Relaxed structures: C2/m AlNbO4(110) on Pm-3m LaAlO3(110)

1 cell of AlNbO4(110) on 2 of LaAlO3(110), with [1-10] along [1-11]; the film is strained by +4.0% and −1.1% in the plane and −1.2% along its normal. The learned potential PET-MAD placed the film on the substrate, for up to three pairs of terminations. DFT then relaxed up to 6 Å on each side of the interface, with the rest of the substrate held and the rest of the film rigid, and the same atoms of each slab alone.

The strained slab of C2/m AlNbO4(110) alone (12 Al, 12 Nb and 48 O atoms), relaxed in r2SCAN+rVV10:
72
Lattice="3.7748 5.3384 0 -3.7748 5.3384 0 0 0 33.6" pbc="T T F"
O 1.873 4.945 6.763
O -3.226 5.464 7.227
O 1.209 7.63 7.176
Al 2.732 6.459 7.421
O -0.207 2.819 7.522
Nb -2.02 4.158 7.656
O -0.535 5.326 8.077
Nb 1.241 3.968 8.181
O -1.212 8.067 8.423
Al 0.163 6.926 8.641
O 1.918 6.003 8.99
O -2.519 3.7 9.335
O 0.822 4.114 10.21
O 0.136 6.917 10.537
Al 1.741 5.825 10.83
O 3.266 4.857 11.121
Nb 0.822 9.007 11.225
O -1.228 2.157 11.327
O -1.525 4.731 11.775
Nb 0.228 3.227 11.858
O -2.235 7.343 11.985
Al -0.715 6.346 12.208
O 0.914 5.299 12.436
O 0.228 8.046 12.773
O -0.114 3.425 13.767
O -0.802 6.173 14.105
Al 0.829 5.125 14.335
O 2.349 4.13 14.556
Nb -0.118 8.244 14.682
O 1.646 6.754 14.828
O -2.467 3.985 15.245
Nb -0.704 2.496 15.386
O 0.608 1.273 15.514
Al -1.647 5.615 15.736
O -0.018 4.568 15.964
O -0.704 7.314 16.301
O -1.046 2.694 17.296
O -1.734 5.442 17.634
Al -0.103 4.394 17.864
O 1.417 3.399 18.084
Nb -1.049 7.513 18.211
O 0.714 6.023 18.356
O 0.376 8.592 18.773
Nb 2.139 7.103 18.915
O -0.324 0.543 19.042
Al -2.579 4.884 19.264
O -0.95 3.837 19.493
O -1.636 6.583 19.83
O 1.797 7.301 20.824
O -2.666 4.711 21.162
Al -1.035 3.663 21.392
O 0.485 2.668 21.613
Nb -1.981 6.782 21.739
O -0.218 5.293 21.884
O -0.527 7.857 22.267
Nb 1.216 6.355 22.38
O 2.531 5.148 22.486
Al 0.277 9.518 22.769
O -1.888 3.103 23.059
O -2.579 5.906 23.389
O 0.791 6.332 24.273
O 0.115 9.333 24.613
Al -1.923 3.107 24.962
O -0.533 1.987 25.188
Nb -3.001 6.071 25.42
O -1.212 4.703 25.522
Nb 0.275 5.854 25.935
O -1.546 7.204 26.081
Al -0.706 8.898 26.184
O 1.473 4.544 26.399
O 0.809 7.722 26.443
O 0.158 10.419 26.829
